Relaxed structures from a DFT study of Mg at the Σ11 (113)[1-10] symmetric tilt grain boundary in fcc Ir

They can include metastable forms and reference structures, such as a clean host or a free molecule. Learned potentials proposed many of the starting structures, and made any amorphous part.

A slab (153 Ir and 1 Mg atoms), relaxed in r2SCAN with the first 21 atoms held:
154
Lattice="9.5158 -4.5086 0 0 9.0173 0 0 0 37.1" pbc="T T F"
Ir 2.036 0.199 17.839
Ir 4.755 0.199 17.839
Ir 7.474 0.199 17.839
Ir 0.677 4.708 17.839
Ir 3.396 4.707 17.839
Ir 6.114 4.707 17.839
Ir 8.833 4.707 17.839
Ir 7.474 -2.278 19.133
Ir 0.677 2.231 19.133
Ir 3.396 2.231 19.133
Ir 6.114 2.231 19.133
Ir 8.833 2.231 19.133
Ir 2.036 6.739 19.133
Ir 4.755 6.739 19.133
Ir 2.036 0.206 20.416
Ir 4.755 0.206 20.416
Ir 7.474 0.206 20.416
Ir 0.677 4.715 20.416
Ir 3.396 4.715 20.416
Ir 6.114 4.715 20.416
Ir 8.833 4.715 20.416
Mg 3.398 2.246 6.161
Ir 4.767 -2.206 6.476
Ir 7.457 -2.188 6.502
Ir 0.593 2.311 6.489
Ir 6.198 2.311 6.489
Ir 8.851 2.32 6.501
Ir 2.024 6.813 6.477
Ir 0.698 -0.158 7.382
Ir 6.089 -0.159 7.381
Ir 8.813 -0.164 7.404
Ir 7.49 4.344 7.405
Ir 3.396 -0.245 7.479
Ir 2.017 4.31 7.461
Ir 4.773 4.312 7.462
Ir 2.06 1.832 8.624
Ir 4.731 1.832 8.624
Ir 3.395 6.3 8.646
Ir 6.096 -2.695 8.673
Ir 8.837 -2.691 8.678
Ir 7.469 1.817 8.677
Ir 0.694 6.322 8.672
Ir 2.035 -0.602 9.797
Ir 4.757 -0.601 9.798
Ir 7.465 -0.625 9.793
Ir 0.672 3.885 9.795
Ir 3.396 3.887 9.764
Ir 6.121 3.884 9.794
Ir 8.844 3.883 9.791
Ir 7.469 -3.077 10.94
Ir 0.671 1.432 10.949
Ir 3.394 1.436 10.936
Ir 6.118 1.433 10.949
Ir 8.835 1.432 10.94
Ir 2.037 5.935 10.951
Ir 4.752 5.935 10.952
Ir 3.395 -1.025 12.093
Ir 6.109 -1.03 12.105
Ir 8.829 -1.026 12.102
Ir 2.034 3.478 12.098
Ir 4.755 3.479 12.099
Ir 7.475 3.483 12.102
Ir 0.679 7.988 12.105
Ir 8.84 -3.483 13.263
Ir 2.039 1.025 13.272
Ir 4.751 1.025 13.272
Ir 7.467 1.026 13.263
Ir 0.677 5.531 13.276
Ir 3.396 5.533 13.276
Ir 6.115 5.532 13.276
Ir 4.754 -1.44 14.426
Ir 7.474 -1.438 14.429
Ir 0.675 3.071 14.429
Ir 3.395 3.07 14.424
Ir 6.115 3.071 14.428
Ir 8.832 3.07 14.429
Ir 2.036 7.578 14.427
Ir 0.677 0.617 15.576
Ir 3.395 0.616 15.578
Ir 6.112 0.617 15.576
Ir 8.83 0.618 15.574
Ir 2.035 5.125 15.579
Ir 4.753 5.125 15.58
Ir 7.475 5.127 15.575
Ir 6.116 -1.842 16.787
Ir 8.835 -1.841 16.784
Ir 2.037 2.667 16.787
Ir 4.757 2.667 16.787
Ir 7.474 2.668 16.785
Ir 0.677 7.175 16.787
Ir 3.397 7.175 16.787
Ir 6.114 -1.836 21.469
Ir 8.833 -1.837 21.468
Ir 2.036 2.672 21.469
Ir 4.755 2.672 21.469
Ir 7.473 2.672 21.468
Ir 0.677 7.181 21.469
Ir 3.395 7.181 21.469
Ir 0.676 0.623 22.691
Ir 3.395 0.623 22.691
Ir 6.114 0.623 22.691
Ir 8.833 0.623 22.69
Ir 2.036 5.132 22.691
Ir 4.755 5.132 22.691
Ir 7.473 5.131 22.69
Ir 4.755 -1.432 23.815
Ir 7.474 -1.432 23.815
Ir 0.677 3.076 23.816
Ir 3.396 3.076 23.815
Ir 6.115 3.076 23.815
Ir 8.834 3.076 23.815
Ir 2.036 7.585 23.816
Ir 8.833 -3.48 25.005
Ir 2.036 1.029 25.005
Ir 4.755 1.028 25.005
Ir 7.474 1.028 25.005
Ir 0.677 5.537 25.005
Ir 3.396 5.537 25.004
Ir 6.114 5.537 25.005
Ir 3.394 -1.022 26.151
Ir 6.113 -1.022 26.151
Ir 8.832 -1.022 26.151
Ir 2.035 3.487 26.151
Ir 4.754 3.487 26.151
Ir 7.473 3.487 26.151
Ir 0.676 7.995 26.151
Ir 7.474 -3.069 27.312
Ir 0.677 1.44 27.312
Ir 3.396 1.44 27.312
Ir 6.115 1.44 27.312
Ir 8.834 1.44 27.312
Ir 2.037 5.948 27.312
Ir 4.755 5.948 27.312
Ir 2.037 -0.64 28.427
Ir 4.755 -0.64 28.427
Ir 7.474 -0.64 28.427
Ir 0.677 3.869 28.427
Ir 3.396 3.869 28.427
Ir 6.115 3.869 28.427
Ir 8.834 3.869 28.427
Ir 6.112 -2.631 29.716
Ir 8.831 -2.631 29.716
Ir 2.034 1.877 29.716
Ir 4.753 1.877 29.715
Ir 7.472 1.877 29.716
Ir 0.675 6.386 29.716
Ir 3.394 6.386 29.715
Ir 0.677 -0.147 30.604
Ir 3.396 -0.147 30.604
Ir 6.115 -0.147 30.604
Ir 8.833 -0.147 30.604
Ir 2.037 4.362 30.604
Ir 4.755 4.362 30.604
Ir 7.474 4.362 30.604

A slab (154 Ir and 1 Mg atoms), relaxed in r2SCAN with the first 21 atoms held:
155
Lattice="9.5158 -4.5086 0 0 9.0173 0 0 0 37.1" pbc="T T F"
Ir 2.036 0.199 17.839
Ir 4.755 0.199 17.839
Ir 7.474 0.199 17.839
Ir 0.677 4.708 17.839
Ir 3.396 4.707 17.839
Ir 6.114 4.707 17.839
Ir 8.833 4.707 17.839
Ir 7.474 -2.278 19.133
Ir 0.677 2.231 19.133
Ir 3.396 2.231 19.133
Ir 6.114 2.231 19.133
Ir 8.833 2.231 19.133
Ir 2.036 6.739 19.133
Ir 4.755 6.739 19.133
Ir 2.036 0.206 20.416
Ir 4.755 0.206 20.416
Ir 7.474 0.206 20.416
Ir 0.677 4.715 20.416
Ir 3.396 4.715 20.416
Ir 6.114 4.715 20.416
Ir 8.833 4.715 20.416
Mg 2.037 0.333 5.174
Ir 4.768 -2.21 6.478
Ir 7.478 -2.203 6.49
Ir 0.676 2.323 6.482
Ir 3.396 2.323 6.482
Ir 6.11 2.305 6.489
Ir 8.821 2.298 6.478
Ir 2.036 6.808 6.453
Ir 0.642 -0.194 7.417
Ir 3.426 -0.195 7.419
Ir 6.123 -0.184 7.387
Ir 8.827 -0.169 7.384
Ir 2.034 4.339 7.382
Ir 4.758 4.34 7.387
Ir 7.461 4.323 7.389
Ir 6.118 -2.694 8.664
Ir 8.837 -2.703 8.663
Ir 2.036 1.809 8.659
Ir 4.752 1.806 8.662
Ir 7.471 1.815 8.664
Ir 0.676 6.332 8.66
Ir 3.397 6.333 8.659
Ir 2.037 -0.618 9.794
Ir 4.765 -0.619 9.802
Ir 7.478 -0.617 9.792
Ir 0.676 3.891 9.784
Ir 3.397 3.891 9.784
Ir 6.112 3.891 9.793
Ir 8.826 3.89 9.802
Ir 0.677 1.43 10.942
Ir 3.394 1.43 10.942
Ir 8.831 1.43 10.944
Ir 2.035 5.94 10.934
Ir 4.756 5.938 10.944
Ir 7.474 -3.077 10.95
Ir 6.112 1.432 10.95
Ir 3.397 -1.027 12.099
Ir 6.116 -1.027 12.102
Ir 8.833 -1.027 12.097
Ir 2.035 3.482 12.094
Ir 4.753 3.482 12.097
Ir 7.47 3.481 12.102
Ir 0.675 7.99 12.1
Ir 8.835 -3.484 13.276
Ir 2.036 1.024 13.276
Ir 4.753 1.024 13.276
Ir 7.475 1.024 13.271
Ir 0.678 5.533 13.272
Ir 3.394 5.532 13.272
Ir 6.114 5.533 13.271
Ir 4.754 -1.439 14.426
Ir 7.474 -1.439 14.426
Ir 0.677 3.07 14.424
Ir 3.394 3.07 14.425
Ir 6.113 3.069 14.427
Ir 8.832 3.07 14.427
Ir 2.036 7.579 14.424
Ir 0.675 0.617 15.578
Ir 3.395 0.618 15.578
Ir 6.114 0.617 15.578
Ir 8.832 0.616 15.577
Ir 2.035 5.126 15.576
Ir 4.755 5.126 15.576
Ir 7.472 5.126 15.578
Ir 6.116 -1.841 16.787
Ir 8.835 -1.841 16.787
Ir 2.037 2.667 16.788
Ir 4.756 2.667 16.787
Ir 7.475 2.667 16.786
Ir 0.678 7.176 16.787
Ir 3.397 7.176 16.787
Ir 6.114 -1.836 21.468
Ir 8.833 -1.836 21.468
Ir 2.036 2.672 21.468
Ir 4.754 2.672 21.468
Ir 7.473 2.672 21.468
Ir 0.676 7.181 21.468
Ir 3.395 7.181 21.468
Ir 0.677 0.623 22.691
Ir 3.395 0.623 22.69
Ir 6.114 0.623 22.69
Ir 8.833 0.623 22.69
Ir 2.036 5.132 22.691
Ir 4.755 5.132 22.691
Ir 7.474 5.132 22.69
Ir 4.755 -1.432 23.815
Ir 7.474 -1.432 23.815
Ir 0.677 3.076 23.815
Ir 3.396 3.076 23.815
Ir 6.114 3.076 23.815
Ir 8.833 3.076 23.815
Ir 2.036 7.585 23.815
Ir 8.833 -3.48 25.004
Ir 2.036 1.028 25.004
Ir 4.755 1.028 25.004
Ir 7.474 1.028 25.004
Ir 0.677 5.537 25.004
Ir 3.396 5.537 25.004
Ir 6.114 5.537 25.005
Ir 3.394 -1.022 26.151
Ir 6.113 -1.022 26.151
Ir 8.832 -1.022 26.151
Ir 2.035 3.487 26.151
Ir 4.754 3.487 26.151
Ir 7.472 3.487 26.151
Ir 0.675 7.995 26.151
Ir 7.474 -3.069 27.312
Ir 0.677 1.439 27.312
Ir 3.396 1.439 27.312
Ir 6.115 1.439 27.312
Ir 8.833 1.439 27.312
Ir 2.036 5.948 27.312
Ir 4.755 5.948 27.312
Ir 2.036 -0.64 28.427
Ir 4.755 -0.64 28.427
Ir 7.474 -0.64 28.427
Ir 0.677 3.868 28.427
Ir 3.396 3.868 28.427
Ir 6.114 3.868 28.427
Ir 8.833 3.868 28.427
Ir 6.112 -2.631 29.716
Ir 8.831 -2.631 29.716
Ir 2.034 1.878 29.716
Ir 4.753 1.878 29.716
Ir 7.472 1.878 29.716
Ir 0.675 6.387 29.716
Ir 3.393 6.387 29.716
Ir 0.677 -0.146 30.603
Ir 3.396 -0.146 30.603
Ir 6.114 -0.146 30.603
Ir 8.833 -0.146 30.603
Ir 2.036 4.362 30.603
Ir 4.755 4.362 30.603
Ir 7.474 4.362 30.603

A slab (153 Ir and 1 Mg atoms), relaxed in r2SCAN with the first 21 atoms held:
154
Lattice="9.5158 -4.5086 0 0 9.0173 0 0 0 37.1" pbc="T T F"
Ir 2.036 0.199 17.839
Ir 4.755 0.199 17.839
Ir 7.474 0.199 17.839
Ir 0.677 4.708 17.839
Ir 3.396 4.707 17.839
Ir 6.114 4.707 17.839
Ir 8.833 4.707 17.839
Ir 7.474 -2.278 19.133
Ir 0.677 2.231 19.133
Ir 3.396 2.231 19.133
Ir 6.114 2.231 19.133
Ir 8.833 2.231 19.133
Ir 2.036 6.739 19.133
Ir 4.755 6.739 19.133
Ir 2.036 0.206 20.416
Ir 4.755 0.206 20.416
Ir 7.474 0.206 20.416
Ir 0.677 4.715 20.416
Ir 3.396 4.715 20.416
Ir 6.114 4.715 20.416
Ir 8.833 4.715 20.416
Ir 4.755 -2.199 6.494
Ir 7.474 -2.199 6.494
Ir 0.677 2.31 6.494
Ir 3.395 2.309 6.494
Ir 6.114 2.309 6.494
Ir 8.833 2.309 6.494
Ir 2.036 6.818 6.494
Ir 0.674 -0.177 7.39
Ir 3.393 -0.177 7.39
Ir 6.112 -0.177 7.389
Ir 8.831 -0.177 7.389
Ir 2.033 4.331 7.39
Ir 4.752 4.331 7.39
Ir 7.471 4.331 7.39
Ir 6.114 -2.694 8.666
Ir 8.833 -2.694 8.666
Ir 2.036 1.815 8.666
Ir 4.755 1.815 8.666
Ir 7.473 1.815 8.666
Ir 0.676 6.323 8.666
Ir 3.395 6.323 8.666
Ir 2.037 -0.614 9.793
Ir 4.756 -0.614 9.793
Ir 7.475 -0.614 9.793
Ir 0.678 3.894 9.793
Ir 3.397 3.894 9.793
Ir 6.116 3.894 9.793
Ir 8.835 3.894 9.793
Ir 7.473 -3.074 10.943
Ir 0.676 1.434 10.943
Ir 3.394 1.434 10.943
Ir 6.113 1.434 10.943
Ir 8.832 1.434 10.943
Ir 2.035 5.943 10.943
Ir 4.754 5.943 10.943
Ir 3.395 -1.025 12.098
Ir 6.113 -1.025 12.098
Ir 8.832 -1.025 12.098
Ir 2.035 3.483 12.098
Ir 4.754 3.483 12.098
Ir 7.473 3.483 12.098
Ir 0.676 7.992 12.098
Ir 8.833 -3.483 13.276
Ir 2.036 1.026 13.276
Ir 4.755 1.026 13.276
Ir 7.474 1.026 13.276
Ir 0.677 5.535 13.276
Ir 3.396 5.535 13.276
Ir 6.114 5.534 13.276
Ir 4.755 -1.437 14.425
Ir 7.473 -1.437 14.425
Ir 0.676 3.072 14.425
Ir 3.395 3.072 14.425
Ir 6.114 3.071 14.425
Ir 8.833 3.072 14.425
Ir 2.036 7.58 14.425
Ir 0.676 0.618 15.578
Ir 3.395 0.618 15.579
Ir 6.114 0.618 15.578
Ir 8.832 0.618 15.578
Ir 2.035 5.127 15.578
Ir 4.754 5.127 15.578
Ir 7.473 5.127 15.578
Ir 6.116 -1.841 16.788
Ir 8.834 -1.841 16.787
Ir 2.037 2.667 16.788
Ir 4.756 2.668 16.786
Ir 7.475 2.668 16.788
Ir 0.678 7.176 16.787
Ir 3.397 7.176 16.787
Ir 6.115 -1.836 21.468
Ir 8.834 -1.835 21.47
Ir 2.037 2.671 21.47
Ir 4.755 2.673 21.469
Ir 7.473 2.673 21.468
Ir 0.678 7.18 21.467
Ir 3.395 7.18 21.467
Ir 0.677 0.623 22.687
Ir 3.396 0.623 22.689
Ir 6.108 0.624 22.692
Ir 8.834 0.622 22.688
Ir 2.036 5.132 22.692
Ir 4.755 5.13 22.689
Ir 7.481 5.133 22.692
Ir 4.753 -1.434 23.811
Ir 7.473 -1.43 23.818
Ir 0.678 3.076 23.819
Ir 3.395 3.076 23.82
Ir 6.117 3.079 23.818
Ir 8.835 3.075 23.809
Ir 2.036 7.589 23.818
Ir 8.826 -3.481 24.991
Ir 2.036 1.033 25.011
Ir 4.763 1.027 24.99
Ir 7.476 1.029 24.995
Ir 0.675 5.535 25.004
Ir 3.397 5.535 25.003
Ir 6.113 5.538 24.995
Ir 3.391 -1.016 26.147
Ir 0.678 8.001 26.146
Ir 6.112 -1.027 26.153
Ir 8.835 -1.022 26.158
Ir 2.035 3.491 26.183
Ir 4.751 3.487 26.158
Ir 7.474 3.481 26.153
Ir 7.477 -3.073 27.294
Ir 0.681 1.449 27.314
Ir 3.392 1.449 27.315
Ir 6.112 1.435 27.293
Ir 8.828 1.444 27.296
Ir 2.036 5.961 27.308
Ir 4.761 5.952 27.296
Ir 7.478 -0.651 28.433
Ir 2.036 -0.604 28.439
Ir 4.741 -0.619 28.435
Ir 6.111 3.856 28.434
Ir 8.848 3.892 28.433
Ir 0.682 3.874 28.461
Ir 3.389 3.875 28.461
Ir 8.8 -2.668 29.686
Ir 6.117 -2.644 29.712
Ir 4.785 1.839 29.679
Ir 7.467 1.865 29.714
Ir 0.623 6.389 29.65
Ir 3.449 6.387 29.65
Mg 2.037 1.971 29.956
Ir 0.713 -0.197 30.637
Ir 3.356 -0.203 30.637
Ir 6.13 -0.165 30.612
Ir 8.863 -0.153 30.614
Ir 7.459 4.342 30.612
Ir 4.724 4.354 30.613
Ir 2.034 4.513 30.661

A slab (154 Ir and 1 Mg atoms), relaxed in r2SCAN with the first 21 atoms held:
155
Lattice="9.5158 -4.5086 0 0 9.0173 0 0 0 37.1" pbc="T T F"
Ir 2.036 0.199 17.839
Ir 4.755 0.199 17.839
Ir 7.474 0.199 17.839
Ir 0.677 4.708 17.839
Ir 3.396 4.707 17.839
Ir 6.114 4.707 17.839
Ir 8.833 4.707 17.839
Ir 7.474 -2.278 19.133
Ir 0.677 2.231 19.133
Ir 3.396 2.231 19.133
Ir 6.114 2.231 19.133
Ir 8.833 2.231 19.133
Ir 2.036 6.739 19.133
Ir 4.755 6.739 19.133
Ir 2.036 0.206 20.416
Ir 4.755 0.206 20.416
Ir 7.474 0.206 20.416
Ir 0.677 4.715 20.416
Ir 3.396 4.715 20.416
Ir 6.114 4.715 20.416
Ir 8.833 4.715 20.416
Ir 4.755 -2.202 6.492
Ir 7.474 -2.202 6.492
Ir 0.677 2.307 6.492
Ir 3.396 2.306 6.492
Ir 6.114 2.306 6.492
Ir 8.833 2.307 6.492
Ir 2.036 6.815 6.492
Ir 0.674 -0.18 7.389
Ir 3.393 -0.18 7.389
Ir 6.112 -0.18 7.389
Ir 8.831 -0.18 7.389
Ir 2.034 4.329 7.389
Ir 4.752 4.328 7.389
Ir 7.471 4.329 7.389
Ir 6.114 -2.696 8.665
Ir 8.833 -2.696 8.665
Ir 2.036 1.812 8.665
Ir 4.755 1.812 8.665
Ir 7.473 1.812 8.665
Ir 0.676 6.321 8.665
Ir 3.395 6.321 8.665
Ir 2.037 -0.616 9.792
Ir 4.756 -0.616 9.792
Ir 7.475 -0.616 9.792
Ir 0.678 3.892 9.792
Ir 3.397 3.892 9.792
Ir 6.116 3.892 9.792
Ir 8.834 3.892 9.792
Ir 7.473 -3.076 10.942
Ir 0.676 1.432 10.942
Ir 3.394 1.432 10.942
Ir 6.113 1.432 10.943
Ir 8.832 1.432 10.943
Ir 2.035 5.941 10.943
Ir 4.754 5.941 10.943
Ir 3.395 -1.027 12.098
Ir 6.113 -1.027 12.098
Ir 8.832 -1.027 12.098
Ir 2.035 3.482 12.098
Ir 4.754 3.482 12.098
Ir 7.473 3.482 12.098
Ir 0.676 7.99 12.098
Ir 8.833 -3.484 13.275
Ir 2.036 1.024 13.275
Ir 4.755 1.024 13.275
Ir 7.474 1.024 13.275
Ir 0.677 5.533 13.275
Ir 3.396 5.533 13.275
Ir 6.114 5.533 13.275
Ir 4.754 -1.438 14.425
Ir 7.473 -1.438 14.425
Ir 0.676 3.071 14.425
Ir 3.395 3.07 14.425
Ir 6.114 3.07 14.425
Ir 8.833 3.07 14.425
Ir 2.036 7.579 14.425
Ir 0.676 0.617 15.578
Ir 3.395 0.617 15.578
Ir 6.114 0.617 15.578
Ir 8.833 0.617 15.578
Ir 2.035 5.126 15.578
Ir 4.754 5.126 15.578
Ir 7.473 5.126 15.578
Ir 6.116 -1.841 16.787
Ir 8.834 -1.841 16.787
Ir 2.037 2.667 16.787
Ir 4.757 2.667 16.787
Ir 7.475 2.667 16.788
Ir 0.678 7.176 16.787
Ir 3.397 7.176 16.787
Ir 6.115 -1.836 21.47
Ir 8.832 -1.836 21.468
Ir 2.035 2.672 21.468
Ir 4.755 2.672 21.469
Ir 7.474 2.672 21.468
Ir 0.676 7.18 21.47
Ir 3.395 7.181 21.47
Ir 0.676 0.622 22.689
Ir 3.395 0.623 22.691
Ir 6.114 0.622 22.689
Ir 8.834 0.622 22.689
Ir 2.037 5.131 22.691
Ir 4.754 5.131 22.691
Ir 7.472 5.131 22.688
Ir 4.753 -1.433 23.819
Ir 7.473 -1.432 23.819
Ir 0.679 3.076 23.814
Ir 3.395 3.076 23.815
Ir 6.112 3.076 23.815
Ir 8.835 3.076 23.82
Ir 2.038 7.585 23.819
Ir 8.831 -3.481 25
Ir 2.035 1.028 25.003
Ir 4.757 1.029 25.003
Ir 7.477 1.029 25
Ir 0.678 5.537 25.006
Ir 3.396 5.538 25.008
Ir 6.113 5.537 25.006
Ir 6.115 -1.025 26.149
Ir 8.833 -1.022 26.143
Ir 7.471 3.487 26.143
Ir 0.674 7.993 26.15
Ir 3.394 -1.022 26.16
Ir 2.036 3.485 26.151
Ir 4.753 3.485 26.151
Ir 7.47 -3.07 27.31
Ir 0.667 1.438 27.301
Ir 3.395 1.438 27.309
Ir 6.124 1.437 27.301
Ir 8.837 1.439 27.312
Ir 2.035 5.947 27.32
Ir 4.756 5.947 27.32
Ir 2.036 -0.628 28.433
Ir 4.757 -0.628 28.433
Ir 7.478 -0.638 28.428
Ir 0.681 3.861 28.429
Ir 3.396 3.865 28.434
Ir 6.111 3.862 28.43
Ir 8.83 3.871 28.428
Ir 6.118 -2.619 29.718
Ir 8.821 -2.636 29.716
Ir 2.001 1.863 29.685
Ir 4.786 1.862 29.684
Ir 7.482 1.873 29.716
Ir 0.669 6.398 29.72
Ir 3.394 6.397 29.722
Ir 0.664 -0.155 30.618
Ir 3.396 -0.154 30.642
Ir 6.129 -0.155 30.617
Ir 8.839 -0.147 30.605
Ir 2.035 4.38 30.613
Ir 4.756 4.38 30.613
Ir 7.47 4.361 30.606
Mg 3.395 2.393 31.925
